Relaxed structures: Fm-3m Al(111) on Pm-3m YbIn(111)

13 cells of Al(111) on 4 of YbIn(111), with [4-1-3] along [10-1]; the film is strained by +4.3% and +4.3% in the plane and −3.2% along its normal. The learned potential PET-MAD placed the film on the substrate, for up to three pairs of terminations. DFT then relaxed up to 6 Å on each side of the interface, with the rest of the substrate held and the rest of the film rigid, and the same atoms of each slab alone.

The interface (Al78In24Yb24), relaxed in r2SCAN+rVV10:
126
Lattice="10.5809 0 0 -5.2905 9.1633 0 0 0 38.4" pbc="T T F"
Yb 5.285 0.003 6.56
Yb 10.576 0.003 6.56
Yb 2.64 4.585 6.56
Yb 7.931 4.585 6.56
In -0.001 3.061 7.687
In 5.29 3.061 7.687
In -2.646 7.642 7.687
In 2.644 7.642 7.687
Yb 2.644 1.528 8.78
Yb 7.935 1.528 8.78
Yb -0.001 6.11 8.78
Yb 5.29 6.11 8.78
In 0 0.003 9.862
In 5.291 0.003 9.862
In -2.645 4.584 9.862
In 2.645 4.584 9.862
Yb -0.001 3.054 11.023
Yb 5.289 3.054 11.023
Yb -2.646 7.635 11.023
Yb 2.644 7.635 11.023
In 2.645 1.527 12.138
In 7.936 1.527 12.138
In 0 6.109 12.138
In 5.29 6.109 12.138
Yb 0 0 13.218
Yb 5.29 0 13.218
Yb -2.645 4.582 13.218
Yb 2.645 4.582 13.218
In 2.637 7.637 14.289
In -0.078 2.986 14.42
In 5.257 3.157 14.425
In -2.555 7.621 14.424
Yb 2.636 1.537 15.276
Yb 7.798 1.504 15.362
Yb 0.072 6.012 15.361
Yb 5.325 6.247 15.354
In -0.047 0.29 16.469
In 2.878 4.511 16.458
In -0.227 8.992 16.464
In 7.896 4.591 16.594
Yb 2.652 7.635 17.669
Yb 5.591 2.579 17.902
Yb 0.225 3.561 17.894
Yb -3.207 7.608 17.891
In 2.627 1.525 18.318
In 8.55 1.482 18.407
In 4.955 5.585 18.392
In -0.272 6.681 18.405
Al -2.654 4.601 20.407
Al 1.385 0.329 20.59
Al 4.306 1.075 20.596
Al 2.208 3.218 20.588
Al 3.007 6.021 20.564
Al 1.042 8.148 20.56
Al 3.861 8.776 20.567
Al 7.002 1.802 20.681
Al -0.649 2.471 20.668
Al 5.088 3.905 20.666
Al 0.224 5.175 20.674
Al 5.969 6.795 20.671
Al -1.82 7.401 20.662
Al 7.532 0.132 22.843
Al -0.221 0.826 22.848
Al 2.636 1.539 22.819
Al 8.313 2.973 22.845
Al 6.328 5.066 22.843
Al -1.446 5.747 22.84
Al 1.408 6.489 22.841
Al 4.26 7.162 22.843
Al 5.455 2.253 22.908
Al 0.62 3.617 22.911
Al 3.454 4.376 22.853
Al -3.442 7.912 22.905
Al -0.602 8.581 22.851
Al 5.902 0.591 25.08
Al 8.751 1.296 25.08
Al 1.018 2.001 25.08
Al 3.867 2.706 25.08
Al 6.716 3.41 25.08
Al -1.016 4.115 25.08
Al 1.832 4.82 25.08
Al 4.681 5.525 25.08
Al -3.051 6.23 25.08
Al -0.203 6.935 25.08
Al 2.646 7.64 25.08
Al 5.495 8.345 25.08
Al -2.237 9.05 25.08
Al 1.425 0.356 27.304
Al 4.274 1.061 27.304
Al 7.123 1.766 27.304
Al -0.609 2.471 27.304
Al 2.239 3.176 27.304
Al 5.088 3.88 27.304
Al -2.644 4.585 27.304
Al 0.204 5.29 27.304
Al 3.053 5.995 27.304
Al 5.902 6.7 27.304
Al -1.83 7.405 27.304
Al 1.018 8.11 27.304
Al 3.867 8.815 27.304
Al 7.533 0.122 29.519
Al -0.199 0.827 29.519
Al 2.65 1.532 29.519
Al 5.499 2.236 29.519
Al 8.347 2.941 29.519
Al 0.615 3.646 29.519
Al 3.464 4.351 29.519
Al 6.313 5.056 29.519
Al -1.42 5.761 29.519
Al 1.429 6.466 29.519
Al 4.278 7.171 29.519
Al -3.454 7.875 29.519
Al -0.606 8.58 29.519
Al 5.909 0.587 31.776
Al 8.758 1.292 31.776
Al 1.026 1.997 31.776
Al 3.874 2.702 31.776
Al 6.723 3.407 31.776
Al -1.009 4.112 31.776
Al 1.84 4.816 31.776
Al 4.688 5.521 31.776
Al -3.044 6.226 31.776
Al -0.195 6.931 31.776
Al 2.653 7.636 31.776
Al 5.502 8.341 31.776
Al -2.23 9.046 31.776

The strained slab of Fm-3m Al(111) alone (Al78), relaxed in r2SCAN+rVV10:
78
Lattice="10.5809 0 0 -5.2905 9.1633 0 0 0 25.6" pbc="T T F"
Al 1.412 0.381 7.178
Al 4.261 1.086 7.178
Al 7.109 1.791 7.178
Al -0.623 2.496 7.178
Al 2.226 3.201 7.178
Al 5.075 3.906 7.178
Al -2.658 4.611 7.178
Al 0.191 5.316 7.178
Al 3.04 6.02 7.178
Al 5.889 6.725 7.178
Al -1.844 7.43 7.178
Al 1.005 8.135 7.178
Al 3.854 8.84 7.178
Al 7.511 0.146 9.47
Al -0.221 0.851 9.47
Al 2.627 1.556 9.47
Al 5.476 2.261 9.47
Al 8.325 2.966 9.47
Al 0.593 3.671 9.47
Al 3.441 4.375 9.47
Al 6.29 5.08 9.47
Al -1.442 5.785 9.47
Al 1.407 6.49 9.47
Al 4.255 7.195 9.47
Al -3.477 7.9 9.47
Al -0.628 8.605 9.47
Al 5.896 0.607 11.688
Al 8.745 1.312 11.688
Al 1.013 2.017 11.688
Al 3.861 2.722 11.688
Al 6.71 3.426 11.688
Al -1.022 4.131 11.688
Al 1.826 4.836 11.688
Al 4.675 5.541 11.688
Al -3.057 6.246 11.688
Al -0.208 6.951 11.688
Al 2.64 7.656 11.688
Al 5.489 8.361 11.688
Al -2.243 9.065 11.688
Al 1.419 0.372 13.912
Al 4.268 1.077 13.912
Al 7.117 1.782 13.912
Al -0.615 2.487 13.912
Al 2.233 3.192 13.912
Al 5.082 3.896 13.912
Al -2.65 4.601 13.912
Al 0.199 5.306 13.912
Al 3.047 6.011 13.912
Al 5.896 6.716 13.912
Al -1.836 7.421 13.912
Al 1.013 8.126 13.912
Al 3.861 8.831 13.912
Al 7.527 0.138 16.127
Al -0.205 0.843 16.127
Al 2.644 1.548 16.127
Al 5.493 2.252 16.127
Al 8.341 2.957 16.127
Al 0.609 3.662 16.127
Al 3.458 4.367 16.127
Al 6.307 5.072 16.127
Al -1.426 5.777 16.127
Al 1.423 6.482 16.127
Al 4.272 7.186 16.127
Al -3.46 7.891 16.127
Al -0.612 8.596 16.127
Al 5.903 0.603 18.384
Al 8.752 1.308 18.384
Al 1.02 2.013 18.384
Al 3.868 2.718 18.384
Al 6.717 3.423 18.384
Al -1.015 4.128 18.384
Al 1.834 4.832 18.384
Al 4.682 5.537 18.384
Al -3.05 6.242 18.384
Al -0.201 6.947 18.384
Al 2.648 7.652 18.384
Al 5.496 8.357 18.384
Al -2.236 9.062 18.384

The interface (Al78In24Yb24), relaxed in r2SCAN+rVV10:
126
Lattice="10.5809 0 0 -5.2905 9.1633 0 0 0 38.4" pbc="T T F"
In 0.002 3.064 6.505
In 5.292 3.064 6.505
In -2.644 7.646 6.505
In 2.647 7.646 6.505
Yb 2.647 1.531 7.294
Yb 7.938 1.531 7.294
Yb 0.002 6.113 7.294
Yb 5.292 6.113 7.294
In 0 -0.001 8.115
In 5.29 -0.001 8.115
In -2.646 4.581 8.115
In 2.645 4.581 8.115
Yb 0 3.055 9.646
Yb 5.29 3.055 9.646
Yb -2.645 7.637 9.646
Yb 2.645 7.637 9.646
In 2.647 1.532 10.778
In 7.938 1.532 10.778
In 0.002 6.114 10.778
In 5.292 6.114 10.778
Yb 0 0 11.835
Yb 5.29 0 11.835
Yb -2.645 4.582 11.835
Yb 2.645 4.582 11.835
In 0 3.054 12.915
In 5.291 3.054 12.915
In -2.645 7.636 12.915
In 2.645 7.636 12.915
Yb 0.006 6.108 14.004
Yb 2.663 1.54 14.121
Yb 7.917 1.529 14.132
Yb 5.297 6.085 14.139
In -2.617 4.581 15.048
In 2.646 4.592 15.046
In -5.286 9.162 14.978
In -0.018 9.15 15.051
Yb 0.007 2.984 16.202
Yb -2.71 7.646 16.218
Yb 2.709 7.675 16.213
Yb 5.305 3.055 16.358
In -0.001 6.124 17.14
In 2.695 1.447 17.54
In 7.992 1.596 17.625
In 5.194 6.067 17.621
Yb 2.48 4.529 18.135
Yb -5.27 9.136 18.109
Yb 0.105 9.094 18.14
Yb -2.574 4.696 18.153
Al -2.267 8.112 19.99
Al -0.9 2.896 20.132
Al -0.123 5.869 20.133
Al 3.902 1.851 20.273
Al 6.728 2.376 20.275
Al 4.895 4.565 20.274
Al 8.636 0.208 20.427
Al 2.762 6.637 20.379
Al 5.617 7.323 20.493
Al 1.124 1.007 20.625
Al 1.821 3.77 20.808
Al -2.908 5.34 20.867
Al 0.58 8.629 20.867
Al 2.795 0.514 22.721
Al 8.355 1.913 22.672
Al 4.356 6.088 22.71
Al 5.545 1.267 22.805
Al 0.597 2.544 22.825
Al 3.572 3.31 22.796
Al 6.357 3.987 22.789
Al -1.26 4.624 22.79
Al 1.475 5.529 22.794
Al -3.454 6.971 22.837
Al -0.674 7.424 22.796
Al 2.371 8.227 22.815
Al 5.113 8.947 22.797
Al 4.316 0.03 25.006
Al 7.165 0.735 25.006
Al -0.568 1.44 25.006
Al 2.281 2.144 25.006
Al 5.13 2.849 25.006
Al 7.979 3.554 25.006
Al 0.246 4.259 25.006
Al 3.095 4.964 25.006
Al 5.944 5.669 25.006
Al -1.788 6.374 25.006
Al 1.06 7.079 25.006
Al 3.909 7.783 25.006
Al -3.823 8.488 25.006
Al 8.793 0.265 27.23
Al 1.06 0.97 27.23
Al 3.909 1.674 27.23
Al 6.758 2.379 27.23
Al -0.975 3.084 27.23
Al 1.874 3.789 27.23
Al 4.723 4.494 27.23
Al 7.572 5.199 27.23
Al -0.161 5.904 27.23
Al 2.688 6.609 27.23
Al 5.537 7.313 27.23
Al -2.195 8.018 27.23
Al 0.653 8.723 27.23
Al 2.691 0.497 29.445
Al 5.539 1.202 29.445
Al 8.388 1.907 29.445
Al 0.656 2.611 29.445
Al 3.505 3.316 29.445
Al 6.353 4.021 29.445
Al -1.379 4.726 29.445
Al 1.47 5.431 29.445
Al 4.319 6.136 29.445
Al -3.414 6.841 29.445
Al -0.565 7.546 29.445
Al 2.284 8.251 29.445
Al 5.132 8.955 29.445
Al 4.316 0.022 31.702
Al 7.165 0.727 31.702
Al -0.567 1.431 31.702
Al 2.281 2.136 31.702
Al 5.13 2.841 31.702
Al 7.979 3.546 31.702
Al 0.247 4.251 31.702
Al 3.095 4.956 31.702
Al 5.944 5.661 31.702
Al -1.788 6.365 31.702
Al 1.061 7.07 31.702
Al 3.909 7.775 31.702
Al -3.823 8.48 31.702
